Relaxed structures: amorphous Fe75B14Nb6Al5

A learned potential made each cell by melting and quenching, and DFT then relaxed it at 0 K.

A cell of the glass, with its volume free (Al5B13Fe73Nb6), relaxed in r2SCAN:
97
Lattice="10.3764 0 0 0 10.3764 0 0 0 10.3764" pbc="T T T"
Fe 1.294 1.864 0.041
Fe 0.229 8.281 0.011
B 5.292 10.206 0.015
Fe 4.493 4.188 0.438
Fe 7.1 3.191 0.512
Fe 4.312 8.406 0.615
Fe 9.896 3.557 0.666
Fe 8.192 5.28 0.681
Fe 6.147 6.418 0.727
Fe 2.236 7.187 1.089
Fe 1.959 9.822 1.1
Fe 7.306 0.187 1.341
Fe 8.442 7.84 1.311
Fe 9.858 10.361 1.309
Nb 2.132 4.354 1.445
Al 10.37 6.099 1.44
Fe 3.173 1.971 1.611
B 8.584 2.026 1.575
B 5.199 2.693 1.674
Fe 4.844 0.109 2.022
Fe 4.138 6.124 2.221
Fe 0.441 2.053 2.33
Fe 6.133 4.692 2.378
B 7.536 6.212 2.42
Fe 0.522 8.435 2.596
Fe 6.302 8.092 2.685
Fe 6.667 2.157 2.821
Nb 8.551 3.966 3.012
Al 3.626 8.421 2.954
Fe 4.12 3.708 3.067
Fe 2.655 0.262 3.243
Fe 8.572 9.241 3.227
Fe 8.723 1.24 3.368
Fe 1.779 6.618 3.47
Fe 0.563 4.481 3.618
Fe 9.146 6.711 3.649
Fe 0.405 0.166 3.915
Fe 2.102 2.684 3.94
Fe 4.505 1.626 3.97
Fe 6.584 0.153 4.069
B 4.954 5.293 4.084
Fe 6.899 5.974 4.52
Fe 2.942 4.94 4.668
Fe 6.035 3.659 4.75
Fe 4.559 7.116 4.91
Fe 10.154 2.256 5.013
Fe 7.229 8.36 5.121
Fe 9.986 8.409 5.127
Nb 2.057 8.807 5.132
Fe 9.186 4.576 5.331
Fe 8.716 0.099 5.361
Fe 0.675 6.146 5.523
Fe 2.528 1.069 5.58
Fe 7.704 2.322 5.631
B 2.666 6.68 5.64
Nb 4.659 9.691 5.572
B 5.635 1.671 5.754
Fe 3.778 3.095 5.99
Fe 1.193 3.627 6.274
Fe 8.654 6.729 6.275
Fe 0.513 0.092 6.545
Fe 4.988 5.293 6.498
Fe 6.725 0.074 6.833
B 5.792 3.191 6.82
B 9.201 3.246 6.867
Fe 7.465 4.712 7.014
Fe 6.263 7.296 7.209
Fe 3.66 7.621 7.154
Fe 2.484 5.353 7.251
Al 8.835 9.015 7.25
Fe 8.948 1.176 7.549
Al 0.802 7.817 7.508
Fe 2.717 9.899 7.481
Fe 10.142 5.185 7.571
Fe 4.741 1.348 7.663
Al 2.214 1.915 7.945
Fe 7.182 2.644 8.295
Fe 4.265 3.678 8.402
B 7.019 8.835 8.382
Fe 10.309 2.85 8.528
Fe 4.924 9.181 8.499
Nb 8.492 6.78 8.997
Fe 0.576 0.002 9.056
Fe 6.32 4.845 9.099
Fe 6.86 0.446 9.192
Fe 1.876 4.092 9.186
B 8.481 4.221 9.194
Nb 4.044 6.277 9.314
Fe 2.452 8.471 9.317
Fe 1.158 6.293 9.454
B 10.028 4.934 9.625
Fe 8.724 9.462 9.655
Fe 3.329 0.397 9.766
Fe 8.907 1.571 9.999
B 3.199 2.651 9.964
Fe 5.176 1.879 10.181
Fe 6.556 8.567 10.317

A cell of the glass, with its volume free (Al5B15Fe77Nb6), relaxed in r2SCAN:
103
Lattice="10.5651 0 0 0 10.5651 0 0 0 10.5651" pbc="T T T"
Fe 3.797 4.063 0.098
Fe 5.25 6.501 0.093
Fe 9.007 3.985 0.23
Nb 2.339 6.091 0.214
Fe 7.618 1.961 0.487
Fe 10.063 1.758 0.64
Fe 3.043 1.703 0.729
Fe 1.136 3.695 0.737
Fe 6.386 3.982 0.749
Fe 4.663 10.37 0.699
Fe 1.922 10.178 0.804
Fe 7.288 9.875 0.932
B 5.59 8.494 0.985
Fe 7.652 5.802 1.433
Fe 9.006 7.81 1.453
Fe 10.428 5.932 1.591
Fe 1.141 8.038 1.629
Al 10.009 9.997 1.739
Fe 5.501 1.771 2.086
Fe 4.613 5.115 2.059
Nb 3.603 8.087 2.166
Fe 2.801 3.221 2.475
Fe 8.066 3.496 2.62
Fe 6.065 7.175 2.579
Fe 2.121 5.481 2.658
Fe 8.157 1.043 2.761
B 5.966 3.668 2.76
Fe 10.458 3.936 2.808
Fe 5.629 9.795 2.826
Fe 3.413 0.453 2.858
Nb 0.874 1.551 2.891
Nb 7.896 8.977 3.429
Fe 10.212 7.998 3.597
Fe 1.482 9.664 3.568
B 0.31 5.861 3.838
Nb 8.524 6.139 3.87
Fe 6.265 5.165 4.098
Fe 1.877 7.286 4.085
Fe 4.051 6.26 4.178
Fe 6.699 2.398 4.333
Fe 9.725 10.438 4.261
Nb 4.302 3.501 4.465
Fe 9.598 2.206 4.597
Fe 4.92 0.698 4.727
Fe 1.478 4.198 4.696
Fe 4.142 8.683 4.729
B 7.827 4.051 4.894
B 6.077 9.494 4.908
B 2.92 10.406 4.85
Fe 2.471 1.906 4.96
Fe 6.297 7.439 5.249
Fe 7.449 0.4 5.27
Fe 9.778 4.45 5.354
B 0.085 9.014 5.377
Fe 10.52 6.912 5.796
Fe 1.109 0.28 5.934
Fe 8.514 8.356 6.032
Fe 2.04 8.691 6.098
Fe 6.106 3.778 6.246
Fe 2.627 6.419 6.205
Fe 4.948 5.821 6.372
Fe 7.753 5.58 6.545
Al 8.218 2.55 6.558
Fe 2.946 4.052 6.591
Fe 9.41 0.315 6.654
Fe 3.736 10.435 6.698
Fe 0.272 2.606 6.868
Fe 5.672 1.553 6.967
Fe 6.1 9.624 7.001
Al 0.718 5.109 7.18
Fe 2.579 1.766 7.438
B 7.563 0.594 7.453
Fe 10.553 8.912 7.505
Fe 4.001 8.116 7.557
B 0.485 0.67 7.9
B 6.025 5.027 7.945
Fe 6.561 7.223 7.852
Fe 4.504 3.441 8.12
Fe 9.236 4.176 8.128
Fe 9.219 6.888 8.216
Fe 1.616 7.149 8.297
Fe 1.97 9.805 8.455
Fe 3.897 5.851 8.596
Fe 8.333 9.476 8.578
Fe 7.04 3.148 8.733
Fe 9.2 1.679 8.814
Fe 2.008 3.97 8.917
Fe 3.974 0.402 9.067
Fe 6.685 0.536 9.306
B 3.271 2.375 9.37
Fe 7.501 5.428 9.401
Al 5.481 8.956 9.353
Fe 1.295 1.621 9.518
B 0.001 3.226 9.526
B 5.509 4.592 9.565
Fe 0.129 5.36 9.635
Fe 10.472 10.195 9.739
Fe 3.13 8.447 10.03
Fe 5.247 2.235 10.13
Fe 0.059 7.828 10.053
Al 7.506 7.72 10.207
B 8.632 0.331 10.299
B 9.112 6.268 10.505

A cell of the glass, with its volume free (Al5B13Fe73Nb6), relaxed in r2SCAN:
97
Lattice="10.3832 0 0 0 10.3832 0 0 0 10.3832" pbc="T T T"
Fe 5.698 4.36 0.127
Nb 10.222 3.965 0.258
Fe 0.521 1.213 0.431
Fe 1.107 7.48 0.466
Fe 4.477 10.309 0.673
Fe 9.332 6.508 0.802
Fe 5.6 8.256 0.873
Fe 3.518 4.053 1.247
Fe 7.188 9.983 1.184
Fe 8.608 1.583 1.32
Al 2.91 1.72 1.347
Fe 4.273 6.312 1.253
Fe 6.876 6.328 1.252
Nb 9.744 9.264 1.391
Fe 2.023 9.767 1.449
Fe 7.988 4.266 1.585
Nb 5.891 1.942 1.728
Al 1.751 5.781 2.141
B 9.638 2.933 2.36
Fe 1.395 3.256 2.478
Fe 5.674 4.436 2.531
B 8.571 6.211 2.628
B 10.155 7.149 2.646
B 1.325 8.142 2.596
Fe 3.563 8.217 2.684
Fe 0.511 0.949 2.822
B 5.633 7.091 2.809
Fe 7.746 8.019 2.945
Fe 3.876 0.508 3.095
Fe 9.882 4.827 3.083
Fe 5.822 9.361 3.078
Fe 8.244 0.222 3.349
Fe 7.648 2.812 3.481
Fe 3.84 2.907 3.53
Fe 10.221 8.904 3.834
Nb 4.016 5.563 3.884
Fe 5.965 0.998 4.284
Nb 7.137 5.604 4.3
Fe 2.151 9.698 4.334
Fe 9.813 2.687 4.422
Fe 1.916 7.176 4.41
Fe 1.341 4.731 4.536
B 4.305 9.551 4.549
Fe 1.937 1.945 4.656
Fe 9.467 6.767 4.687
Fe 5.227 7.598 4.829
Fe 0 0.447 5.114
Fe 5.737 3.265 5.124
B 9.576 4.689 5.224
Fe 8.265 8.905 5.327
Fe 7.991 0.971 5.611
Fe 3.944 1.152 5.645
Al 3.251 3.841 5.891
Fe 5.774 9.59 6.018
Fe 8.027 3.397 6.058
Fe 0.683 8.476 6.128
Fe 0.665 3.274 6.332
Fe 3.411 8.841 6.334
Fe 5.478 5.384 6.418
Fe 3.079 6.274 6.438
Fe 0.502 5.96 6.542
B 9.587 1.912 6.56
Fe 8.404 5.685 6.833
Fe 1.815 0.185 6.929
B 4.809 7.377 6.857
Fe 6.147 1.481 6.954
Fe 6.839 7.413 7.019
B 4.665 2.751 7.31
Fe 9.702 10.257 7.25
Fe 2.669 2.294 7.639
Fe 9.225 7.935 7.705
Fe 7.399 9.691 7.672
Fe 4.258 0.501 8.01
Fe 8.176 1.674 8.025
Fe 6.451 3.81 7.971
Fe 9.342 3.784 8.14
Fe 1.493 4.52 8.141
Fe 1.979 7.426 8.14
Fe 3.908 4.376 8.341
B 2.87 9.313 8.341
Fe 0.433 1.77 8.418
Fe 5.047 8.778 8.51
Fe 10.28 6.155 8.962
Nb 5.173 6.441 9.115
Fe 0.786 9.326 9.125
Al 7.85 5.428 9.432
Fe 2.485 0.619 9.543
Al 6.345 0.582 9.485
Fe 4.525 2.365 9.627
Fe 8.892 10.293 9.604
B 9.281 2.029 9.746
Fe 7.489 8.101 9.679
B 9.616 8.05 9.777
Fe 2.149 3.091 9.923
Fe 7.473 2.883 9.983
Fe 2.539 5.717 9.969
Fe 3.269 8.35 10.202

A cell of the glass, with its volume free (Al5B15Fe77Nb6), relaxed in r2SCAN:
103
Lattice="10.5502 0 0 0 10.5502 0 0 0 10.5502" pbc="T T T"
Fe 5.523 7.3 0.005
Fe 4.025 3.483 0.096
Nb 3.214 8.57 0.094
Fe 0.591 8.898 0.17
Fe 10.051 0.747 0.462
Fe 1.985 1.991 0.584
Fe 7.765 9.092 0.701
Fe 3.294 5.911 0.844
B 1.601 10.538 0.856
Fe 7.186 0.896 1.124
Fe 0.022 3.097 1.363
Nb 9.743 7.24 1.357
Fe 5.303 9.825 1.351
B 8.692 2.222 1.53
Fe 6.775 3.236 1.75
Al 7.001 6.223 1.832
Fe 8.867 4.566 1.862
Nb 4.562 1.874 1.964
Fe 0.863 5.441 1.97
Fe 1.836 7.716 2.145
Fe 4.855 4.834 2.207
Fe 4.419 7.493 2.314
Fe 2.523 3.759 2.404
Fe 0.186 9.635 2.371
B 6.33 8.286 2.472
Fe 2.934 9.986 2.454
B 6.986 9.867 2.664
Fe 1.173 1.413 2.753
B 2.91 5.933 2.831
Fe 8.771 0.328 2.883
Fe 8.317 8.194 3.089
B 9.92 5.826 3.536
Fe 6.408 1.121 3.597
Fe 8.368 2.574 3.586
Fe 5.003 9.567 3.643
B 4.05 3.274 3.843
Fe 10.458 3.787 3.807
Fe 0.219 7.651 3.909
Fe 3.363 1.354 4.043
Fe 6.062 3.811 4.038
Fe 8.08 5.114 4.106
Fe 1.49 5.642 4.36
Nb 6.06 6.75 4.376
Fe 3.895 5.151 4.542
Nb 3.05 7.816 4.462
Fe 1.458 9.943 4.534
Fe 9.658 9.65 4.723
Fe 2.074 3.283 4.8
Fe 7.109 9.328 4.834
Al 10.461 1.544 4.986
B 3.485 10.113 4.984
Fe 8.718 7.29 5.23
B 6.633 2.401 5.402
Fe 5.188 0.72 5.617
Fe 8.049 0.846 5.675
Fe 8.621 3.346 5.835
Fe 10.174 5.429 5.893
Fe 4.821 8.745 5.923
Fe 4.405 2.963 6.036
B 8.072 5.555 6.249
Fe 2.399 1.337 6.289
Fe 0.336 8.001 6.341
Fe 6.416 4.422 6.382
Fe 2.334 6.768 6.637
Fe 4.602 6.018 6.661
Fe 6.739 7.484 6.704
Fe 0.451 3.318 6.773
Fe 8.624 9.189 6.847
Fe 2.635 9.478 6.78
Fe 0.356 10.371 6.889
Fe 2.602 4.378 6.957
Al 6.411 10.067 7.298
Fe 6.768 2.08 7.478
Fe 9.304 1.532 7.755
B 0.928 1.607 7.757
Fe 8.954 6.787 7.787
Fe 4.331 0.917 7.911
Fe 8.777 4.285 8.034
Fe 0.697 5.605 8.174
Fe 4.591 8.124 8.16
Fe 4.779 3.836 8.403
Fe 6.211 5.916 8.513
Fe 1.683 8.18 8.507
Fe 2.642 2.541 8.646
B 6.848 3.728 8.627
B 3.369 9.771 8.692
Al 3.303 6.023 8.883
Fe 7.114 8.368 8.904
Nb 9.621 9.253 9.024
Fe 1.522 0.182 9.148
Fe 7.69 0.419 9.311
Fe 0.167 2.679 9.356
B 10.205 7.06 9.458
Fe 5.463 9.915 9.62
Fe 5.832 2.039 9.898
Fe 8.364 2.762 10.085
Fe 8.092 6.61 10.067
Fe 9.85 4.969 10.188
Al 1.723 4.297 10.349
B 4.888 5.315 10.281
Fe 3.643 0.621 10.375
Fe 6.703 4.567 10.448
Fe 1.346 6.66 10.403
